Relaxed structures from a DFT study of the reaction O-MoCl2(OH)2* + H2O → O-MoCl(OH)3* + HCl (co-reactant's ligand exchange; following O-H* + MoCl5 → O-MoCl4* + HCl and then O-MoCl4* + H2O → O-MoCl3(OH)* + HCl and then O-MoCl3(OH)* + H2O → O-MoCl2(OH)2* + HCl; the grafted Mo is bonded to one O of the surface) on α-cristobalite SiO2(101) with 4.9 single silanols per nm²

They can include metastable forms and reference structures, such as a clean host or a free molecule. Learned potentials proposed many of the starting structures, and made any amorphous part.

A slab (ClH18MoO67Si32, net moment 1 μB), relaxed in r2SCAN+rVV10 with the first 40 atoms held:
119
Lattice="12.8567 0 0 -2.0524 12.6918 0 0 0 25" pbc="T T F"
H 7.08 2.814 6
H 3.353 5.987 6
H -0.375 9.16 6
H 8.755 12.333 6
H 1.73 0.184 6.474
H 10.859 3.357 6.474
H 7.132 6.53 6.474
H 3.405 9.703 6.474
O 5.86 1.102 7.332
O 2.133 4.275 7.332
O 11.262 7.448 7.332
O 7.535 10.621 7.332
Si 6.589 2.542 7.355
Si 2.862 5.715 7.355
Si -0.866 8.888 7.355
Si 8.264 12.061 7.355
Si 2.254 0.294 7.843
O 9.266 0.518 7.774
Si 11.383 3.467 7.843
O 5.539 3.691 7.774
Si 7.656 6.64 7.843
O 1.812 6.864 7.774
Si 3.929 9.813 7.843
O 10.942 10.037 7.774
O 0 2.816 7.898
O 9.129 5.989 7.898
O 5.402 9.162 7.898
O 1.675 12.335 7.898
Si 5.232 0.017 8.345
O 2.383 1.84 8.29
Si 1.505 3.19 8.345
O 11.512 5.013 8.29
Si 10.634 6.363 8.345
O 7.785 8.186 8.29
Si 6.907 9.536 8.345
O 4.058 11.358 8.29
O 7.806 2.577 8.414
O 4.078 5.75 8.414
O 0.351 8.923 8.414
O 9.48 12.096 8.414
Si 9.108 1.72 8.852
O 10.407 2.678 8.864
Si 5.378 4.891 8.852
O 6.678 5.85 8.863
Si 1.651 8.064 8.852
O 2.953 9.022 8.863
Si 10.779 11.237 8.852
O -0.775 12.192 8.864
O 5.228 0.656 9.825
O 1.522 3.846 9.816
O 10.657 7.017 9.818
O 6.909 10.187 9.823
O 5.2 4.307 10.348
O 1.479 7.47 10.345
O 10.569 10.655 10.345
O 8.946 1.147 10.357
O 9.177 5.385 11.235
Si 4.564 0.46 11.281
O 0.098 2.193 11.262
Si 0.864 3.62 11.268
Si 9.979 6.791 11.258
O 5.454 8.568 11.281
Si 6.253 9.977 11.276
O 1.707 11.751 11.311
O 3.587 1.697 11.613
O -0.163 4.826 11.594
O 8.97 8.009 11.584
O 5.248 11.194 11.62
Si 9.442 1.396 11.881
Si 5.677 4.536 11.88
Si 1.936 7.717 11.88
Si 11.072 10.866 11.871
O 7.148 3.929 12.143
O -0.325 10.226 12.087
O 10.901 0.782 12.164
O 9.545 2.966 12.227
O 5.806 6.117 12.202
O 3.407 7.106 12.166
O 2.064 9.289 12.199
O -1.647 12.433 12.227
O 5.764 0.478 12.369
Si 12.461 1.133 12.392
O 2.029 3.675 12.384
Si 8.692 4.328 12.371
O 11.134 6.804 12.39
Si 4.957 7.471 12.365
O 7.426 10 12.386
Si 1.207 10.649 12.398
Si -0.394 5.949 12.741
Si 8.739 9.123 12.738
Si 5.046 12.354 12.728
O 8.379 0.633 12.844
Si 3.339 2.806 12.778
O 0.875 6.949 12.829
O 10.018 10.105 12.843
O 4.624 3.795 12.852
O 8.923 4.995 13.838
O -0.136 1.77 13.864
O 5.204 8.086 13.869
O 1.421 11.211 13.885
O 8.348 8.396 14.144
H 0.784 1.763 14.171
O 2.959 2.121 14.187
H 9.828 4.952 14.178
O -0.754 5.245 14.164
H 6.127 8.169 14.155
O 4.77 11.644 14.189
H -0.262 4.46 14.425
H 8.767 7.554 14.354
H 3.582 1.473 14.595
H 4.093 9.053 14.651
H 5.393 11.767 14.916
O 3.317 9.513 15.06
O 4.703 0.415 15.27
Mo 2.674 11.175 15.394
H 5.312 0.855 15.874
H 0.389 10.761 15.993
O 1.211 10.838 16.5
Cl 4.158 11.53 17.212

A slab (ClH18MoO67Si32, net moment 1 μB), relaxed in r2SCAN+rVV10 with the first 40 atoms held:
119
Lattice="12.8567 0 0 -2.0524 12.6918 0 0 0 25" pbc="T T F"
H 7.08 2.814 6
H 3.353 5.987 6
H -0.375 9.16 6
H 8.755 12.333 6
H 1.73 0.184 6.474
H 10.859 3.357 6.474
H 7.132 6.53 6.474
H 3.405 9.703 6.474
O 5.86 1.102 7.332
O 2.133 4.275 7.332
O 11.262 7.448 7.332
O 7.535 10.621 7.332
Si 6.589 2.542 7.355
Si 2.862 5.715 7.355
Si -0.866 8.888 7.355
Si 8.264 12.061 7.355
Si 2.254 0.294 7.843
O 9.266 0.518 7.774
Si 11.383 3.467 7.843
O 5.539 3.691 7.774
Si 7.656 6.64 7.843
O 1.812 6.864 7.774
Si 3.929 9.813 7.843
O 10.942 10.037 7.774
O 0 2.816 7.898
O 9.129 5.989 7.898
O 5.402 9.162 7.898
O 1.675 12.335 7.898
Si 5.232 0.017 8.345
O 2.383 1.84 8.29
Si 1.505 3.19 8.345
O 11.512 5.013 8.29
Si 10.634 6.363 8.345
O 7.785 8.186 8.29
Si 6.907 9.536 8.345
O 4.058 11.358 8.29
O 7.806 2.577 8.414
O 4.078 5.75 8.414
O 0.351 8.923 8.414
O 9.48 12.096 8.414
Si 9.108 1.72 8.852
O 10.407 2.678 8.864
Si 5.378 4.891 8.852
O 6.678 5.85 8.863
Si 1.651 8.064 8.852
O 2.953 9.021 8.864
Si 10.779 11.237 8.853
O -0.775 12.192 8.864
O 5.229 0.655 9.825
O 1.523 3.846 9.816
O 10.659 7.017 9.818
O 6.908 10.187 9.823
O 5.199 4.308 10.349
O 1.475 7.47 10.344
O 10.569 10.656 10.345
O 8.945 1.15 10.359
O 9.182 5.379 11.231
Si 4.566 0.456 11.281
O 0.104 2.186 11.259
Si 0.866 3.616 11.267
Si 9.982 6.786 11.257
O 5.457 8.563 11.279
Si 6.255 9.973 11.277
O 1.712 11.745 11.31
O 3.587 1.691 11.614
O -0.164 4.818 11.595
O 8.97 8.002 11.583
O 5.248 11.187 11.627
Si 9.442 1.395 11.883
Si 5.677 4.534 11.88
Si 1.935 7.713 11.879
Si 11.072 10.863 11.872
O 7.149 3.928 12.139
O -0.323 10.224 12.085
O 10.902 0.781 12.162
O 9.545 2.964 12.235
O 5.806 6.114 12.208
O 3.406 7.1 12.159
O 2.064 9.284 12.204
O -1.649 12.429 12.234
O 5.767 0.474 12.369
Si 12.462 1.13 12.392
O 2.031 3.671 12.384
Si 8.692 4.328 12.369
O 11.136 6.8 12.389
Si 4.955 7.468 12.363
O 7.429 9.994 12.386
Si 1.209 10.645 12.398
Si -0.393 5.943 12.742
Si 8.74 9.115 12.738
Si 5.047 12.35 12.731
O 8.381 0.629 12.845
Si 3.34 2.801 12.778
O 0.876 6.942 12.829
O 10.02 10.097 12.843
O 4.626 3.79 12.851
O 8.919 5.003 13.834
O -0.136 1.774 13.861
O 5.194 8.087 13.867
O 1.421 11.209 13.884
O 8.352 8.386 14.143
H 0.784 1.765 14.17
O 2.96 2.117 14.187
H 9.823 4.958 14.177
O -0.753 5.238 14.164
H 6.115 8.176 14.156
O 4.777 11.64 14.193
H 8.751 7.53 14.335
H -0.275 4.441 14.413
H 3.583 1.466 14.592
H 4.087 9.051 14.642
H 5.377 11.805 14.931
O 3.316 9.514 15.06
O 4.703 0.413 15.265
Mo 2.669 11.171 15.396
H 5.272 0.849 15.909
H 0.382 10.762 15.992
O 1.204 10.835 16.5
Cl 4.141 11.537 17.222

A slab (ClH18MoO67Si32, net moment 1 μB), relaxed in r2SCAN+rVV10 with the first 40 atoms held:
119
Lattice="12.8567 0 0 -2.0524 12.6918 0 0 0 25" pbc="T T F"
H 7.08 2.814 6
H 3.353 5.987 6
H -0.375 9.16 6
H 8.755 12.333 6
H 1.73 0.184 6.474
H 10.859 3.357 6.474
H 7.132 6.53 6.474
H 3.405 9.703 6.474
O 5.86 1.102 7.332
O 2.133 4.275 7.332
O 11.262 7.448 7.332
O 7.535 10.621 7.332
Si 6.589 2.542 7.355
Si 2.862 5.715 7.355
Si -0.866 8.888 7.355
Si 8.264 12.061 7.355
Si 2.254 0.294 7.843
O 9.266 0.518 7.774
Si 11.383 3.467 7.843
O 5.539 3.691 7.774
Si 7.656 6.64 7.843
O 1.812 6.864 7.774
Si 3.929 9.813 7.843
O 10.942 10.037 7.774
O 0 2.816 7.898
O 9.129 5.989 7.898
O 5.402 9.162 7.898
O 1.675 12.335 7.898
Si 5.232 0.017 8.345
O 2.383 1.84 8.29
Si 1.505 3.19 8.345
O 11.512 5.013 8.29
Si 10.634 6.363 8.345
O 7.785 8.186 8.29
Si 6.907 9.536 8.345
O 4.058 11.358 8.29
O 7.806 2.577 8.414
O 4.078 5.75 8.414
O 0.351 8.923 8.414
O 9.48 12.096 8.414
Si 5.382 4.897 8.845
Si 1.647 8.063 8.849
Si 10.776 11.24 8.845
Si 9.104 1.717 8.852
O 10.409 2.67 8.864
O 6.681 5.852 8.863
O 2.949 9.022 8.866
O -0.77 12.188 8.867
O 5.227 0.623 9.85
O 1.554 3.799 9.84
O 10.658 7.012 9.822
O 6.957 10.172 9.824
O 8.891 1.13 10.34
O 5.213 4.326 10.343
O 1.44 7.466 10.336
O 10.55 10.67 10.333
O 5.482 8.515 11.223
Si 4.668 0.396 11.345
O 0.175 2.094 11.283
Si 0.929 3.522 11.3
O 9.357 5.262 11.255
Si 10.055 6.72 11.289
Si 6.319 9.9 11.276
O 1.834 11.665 11.39
O 5.317 11.111 11.637
O -0.108 4.707 11.651
O 8.986 7.862 11.679
Si 9.466 1.288 11.848
O 3.655 1.585 11.758
Si 5.778 4.549 11.844
Si 11.093 10.806 11.846
O 10.937 0.633 11.948
Si 1.989 7.604 11.85
O -0.288 10.139 11.929
O 7.234 3.891 12.027
O 3.467 6.984 11.989
O 5.89 6.108 12.241
O 9.608 2.843 12.254
Si 4.984 7.44 12.331
O 2.111 9.172 12.261
Si 1.223 10.507 12.322
O -1.591 12.351 12.302
O 5.871 0.422 12.42
Si 12.448 1.028 12.361
O 2.1 3.565 12.422
Si 8.778 4.224 12.362
O 11.259 6.769 12.369
O 7.474 9.856 12.399
Si 3.469 2.809 12.806
O 4.74 3.791 12.819
Si -0.324 5.862 12.767
O 0.98 6.823 12.84
Si 8.806 9.026 12.799
O 10.084 10.009 12.805
Si 5.125 12.226 12.791
O 8.463 0.512 12.85
O 12.546 1.713 13.826
O 8.885 4.864 13.846
O 5.172 8.042 13.825
O 1.256 11.036 13.88
H 4.974 8.969 14
H 9.767 5.015 14.207
O -0.688 5.186 14.2
O 4.887 11.423 14.179
O 3.294 2.289 14.346
O 8.706 8.435 14.299
H -0.358 4.296 14.365
H 0.147 1.208 14.521
H 7.961 7.862 14.502
H 4.09 1.967 14.794
H 4.303 11.816 14.844
H 2.204 1.345 15.2
O -1.24 10.84 15.166
Mo 0.444 11.628 15.408
O 1.619 0.59 15.464
H -1.437 9.976 15.557
Cl 4.565 0.068 16.1
O 0.634 10.655 17.006
H 1.447 10.862 17.487

A slab (ClH18MoO67Si32, net moment 1 μB), relaxed in r2SCAN+rVV10 with the first 40 atoms held:
119
Lattice="12.8567 0 0 -2.0524 12.6918 0 0 0 25" pbc="T T F"
H 7.08 2.814 6
H 3.353 5.987 6
H -0.375 9.16 6
H 8.755 12.333 6
H 1.73 0.184 6.474
H 10.859 3.357 6.474
H 7.132 6.53 6.474
H 3.405 9.703 6.474
O 5.86 1.102 7.332
O 2.133 4.275 7.332
O 11.262 7.448 7.332
O 7.535 10.621 7.332
Si 6.589 2.542 7.355
Si 2.862 5.715 7.355
Si -0.866 8.888 7.355
Si 8.264 12.061 7.355
Si 2.254 0.294 7.843
O 9.266 0.518 7.774
Si 11.383 3.467 7.843
O 5.539 3.691 7.774
Si 7.656 6.64 7.843
O 1.812 6.864 7.774
Si 3.929 9.813 7.843
O 10.942 10.037 7.774
O 0 2.816 7.898
O 9.129 5.989 7.898
O 5.402 9.162 7.898
O 1.675 12.335 7.898
Si 5.232 0.017 8.345
O 2.383 1.84 8.29
Si 1.505 3.19 8.345
O 11.512 5.013 8.29
Si 10.634 6.363 8.345
O 7.785 8.186 8.29
Si 6.907 9.536 8.345
O 4.058 11.358 8.29
O 7.806 2.577 8.414
O 4.078 5.75 8.414
O 0.351 8.923 8.414
O 9.48 12.096 8.414
Si 5.381 4.896 8.845
Si 10.776 11.239 8.847
Si 9.103 1.716 8.853
O 10.408 2.67 8.865
O 6.682 5.849 8.865
Si 1.648 8.064 8.852
O 2.952 9.018 8.865
O -0.774 12.191 8.866
O 5.256 0.661 9.831
O 1.542 3.793 9.844
O 10.654 7.001 9.827
O 6.955 10.171 9.824
O 8.893 1.125 10.341
O 5.2 4.33 10.346
O 1.441 7.479 10.343
O 10.546 10.666 10.336
O 5.531 8.487 11.241
O 1.849 11.609 11.204
Si 4.656 0.347 11.295
O 0.122 2.101 11.276
Si 0.905 3.515 11.296
O 9.344 5.267 11.283
Si 10.055 6.722 11.298
Si 6.333 9.895 11.282
O 5.309 11.086 11.644
O 3.611 1.517 11.719
O -0.106 4.711 11.667
O 9.001 7.878 11.686
Si -1.744 10.802 11.843
Si 9.434 1.277 11.86
Si 5.758 4.527 11.852
Si 1.987 7.631 11.86
O -0.264 10.166 11.912
O 10.906 0.622 11.994
O 7.217 3.879 12.034
O 3.467 7.006 11.993
O 9.583 2.832 12.265
O 5.853 6.074 12.291
Si 4.986 7.436 12.348
O 2.109 9.189 12.284
Si 1.253 10.556 12.285
O -1.608 12.353 12.298
O 5.824 0.37 12.408
Si 12.427 1.021 12.353
O 2.084 3.509 12.414
Si 8.76 4.219 12.376
O 11.259 6.767 12.376
O 7.501 9.883 12.393
O 8.417 0.501 12.848
Si 3.454 2.742 12.753
O 4.723 3.724 12.809
Si -0.317 5.874 12.778
O 0.99 6.824 12.843
Si 8.824 9.043 12.807
O 10.113 10.016 12.827
Si 5.088 12.197 12.802
O 1.429 11.303 13.713
O -0.269 1.717 13.819
O 5.18 8.047 13.84
O 8.853 4.841 13.868
H 4.98 8.977 14.003
H 9.728 5.045 14.217
O -0.674 5.197 14.214
O 4.876 11.435 14.212
O 3.317 2.179 14.307
O 8.686 8.447 14.302
H -0.34 4.309 14.375
H 0.05 1.15 14.53
H 7.892 7.941 14.497
H 4.067 11.576 14.738
H 4.095 2.345 14.848
H 2.389 1.113 14.95
O -0.236 9.91 15.066
O 1.879 0.33 15.352
Mo 0.753 11.463 15.481
H -0.67 9.493 15.823
O 2.622 11.645 15.907
H 2.797 11.558 16.854
Cl 0.47 10.887 17.728
